Relaxed point defects in Ga3AlP4 (I-42m)

Each is one defect in a periodic cell, named by the atoms that it adds and removes. Nearby atoms may have rearranged, and its site needn't be the most stable one. Unless it was free, the lattice is the bulk crystal's, which may come from another functional.

Cd in place of one Ga atom (Al6CdGa17P24, charge -1), relaxed in r2SCAN:
48
Lattice="2.7296 -8.1888 -5.4589 2.7296 8.1888 -5.4589 8.1888 -2.7296 5.4589" pbc="T T T"
Ga 5.452 -2.72 -8.195
Ga 8.177 -0.007 -8.169
P 6.84 -4.096 -6.855
P 9.548 -1.381 -6.853
P 4.098 -1.333 -6.845
P 6.911 1.293 -6.728
P 4.021 4.175 -6.725
Al 5.476 -5.44 -5.48
Ga 2.76 -2.707 -5.483
Ga 8.187 -2.731 -5.47
Al 10.896 -0.024 -5.476
Al 5.486 -0.014 -5.442
Ga 8.221 2.703 -5.435
Al 5.441 5.476 -5.435
P 4.189 -4.007 -4.186
P 12.197 -1.443 -4.19
P 6.808 -6.837 -4.102
P 9.524 -4.117 -4.102
P 6.854 -1.368 -4.074
P 4.097 1.364 -4.102
P 9.591 1.361 -4.073
P 6.835 4.089 -4.111
P 4.082 6.847 -4.089
Ga 10.899 -2.735 -2.765
Cd 2.733 -5.457 -2.737
Ga 8.171 -5.476 -2.735
Ga 5.485 -2.728 -2.735
Ga 2.734 0.002 -2.73
Ga 8.216 0.001 -2.726
Ga 5.475 2.73 -2.747
Ga 10.926 2.733 -2.703
Ga 8.184 5.45 -2.738
P 9.54 -6.819 -1.351
P 6.83 -4.105 -1.354
P 4.093 -1.375 -1.365
P 9.564 -1.369 -1.355
P 1.361 1.362 -1.363
P 6.827 1.357 -1.37
P 9.533 4.083 -1.384
Al 8.199 -2.737 0.004
Ga 5.451 -0.003 -0.007
Ga 10.902 0.023 0.022
Al 8.18 2.726 0.001
Ga 10.889 5.442 -0.022
P 9.564 -4.103 1.365
P 6.821 -1.368 1.358
P 9.523 1.362 1.388
Ga 8.165 0.001 2.748

Cd in place of one Ga atom (Al6CdGa17P24, charge +1), loosely relaxed in r2SCAN:
48
Lattice="2.7296 -8.1888 -5.4589 2.7296 8.1888 -5.4589 8.1888 -2.7296 5.4589" pbc="T T T"
Ga 5.451 -2.785 -8.151
Ga 8.177 -0.017 -8.208
P 6.816 1.326 -6.861
P 6.876 -4.065 -6.794
P 4.084 -1.373 -6.835
P 9.457 -1.285 -6.794
P 4.147 4.003 -6.846
Al 5.535 -5.42 -5.481
Al 5.463 -0.011 -5.483
Ga 8.183 2.718 -5.467
Ga 8.175 -2.695 -5.422
P 12.043 -1.704 -4.376
P 4.165 1.409 -4.15
P 6.793 -6.861 -4.107
P 4.075 -4.125 -4.143
P 6.792 -1.358 -4.074
P 9.543 1.337 -4.085
P 9.387 -4.135 -4.005
P 6.933 4.067 -4.02
P 4.27 6.584 -3.953
Ga 2.747 -5.613 -2.88
Ga 2.829 0.058 -2.789
Ga 8.081 -5.516 -2.683
Ga 10.801 -2.825 -2.702
Ga 5.422 -2.747 -2.724
Ga 8.157 -0.004 -2.688
Ga 5.481 2.758 -2.71
P 1.57 1.601 -1.591
P 9.534 -6.833 -1.371
P 9.534 -1.372 -1.354
P 4.099 -1.349 -1.37
P 6.781 -4.104 -1.349
P 6.856 1.423 -1.336
P 9.286 4.719 -0.744
Al 8.154 -8.199 -0.053
Cd 0.677 -0.09 -0.143
Ga 10.916 -5.477 -0.038
Al 2.855 -2.816 0.013
Al 8.146 -2.731 0.003
Ga 5.478 0.015 0
Ga 10.897 -0.008 -0.003
Al 8.12 2.836 0.116
P 9.587 -4.047 1.348
P 9.559 1.419 1.314
P 6.819 -1.353 1.372
Ga 8.442 -5.661 2.525
Ga 8.18 0.065 2.654
Ga 5.417 -2.593 2.819

Cd in place of one Ga atom (Al6CdGa17P24, atomic moments summing to 0.6 μB), loosely relaxed in r2SCAN:
48
Lattice="2.7296 -8.1888 -5.4589 2.7296 8.1888 -5.4589 8.1888 -2.7296 5.4589" pbc="T T T"
Ga 5.458 -2.727 -8.195
Ga 8.182 -0.004 -8.197
P 6.841 -4.099 -6.851
P 9.548 -1.384 -6.843
P 4.099 -1.343 -6.84
P 6.916 1.281 -6.702
P 4.022 4.167 -6.699
Al 5.479 -5.445 -5.484
Ga 2.757 -2.712 -5.487
Ga 8.186 -2.738 -5.474
Al 10.907 -0.023 -5.486
Al 5.473 -0.028 -5.431
Al 5.461 5.475 -5.427
P 4.188 -4.011 -4.175
P 12.2 -1.452 -4.178
P 6.818 -6.837 -4.101
P 9.527 -4.12 -4.102
P 6.863 -1.376 -4.068
P 9.592 1.346 -4.071
P 4.097 1.357 -4.085
P 6.841 4.08 -4.098
P 4.078 6.843 -4.088
Ga 10.897 -2.746 -2.764
Cd 2.737 -5.463 -2.747
Ga 8.179 -5.478 -2.737
Ga 5.488 -2.728 -2.734
Ga 2.741 -0.008 -2.72
Ga 8.217 -0.005 -2.721
Ga 5.477 2.723 -2.74
P 9.55 -6.823 -1.354
P 6.837 -4.109 -1.353
P 4.103 -1.38 -1.354
P 6.829 1.349 -1.367
P 1.366 1.356 -1.358
P 9.543 4.075 -1.375
P 9.57 -1.377 -1.35
Ga 5.503 -5.476 0.025
Al 8.203 -2.743 0.004
Ga 5.462 -0.01 -0.005
Ga 10.899 0.004 0.032
Al 8.182 2.716 -0.001
Ga 10.898 5.439 -0.03
P 9.573 -4.107 1.373
P 6.83 -1.373 1.364
P 9.528 1.362 1.391
Ga 8.207 -5.466 2.733
Ga 5.465 -2.742 2.713
Ga 8.179 -0.007 2.744
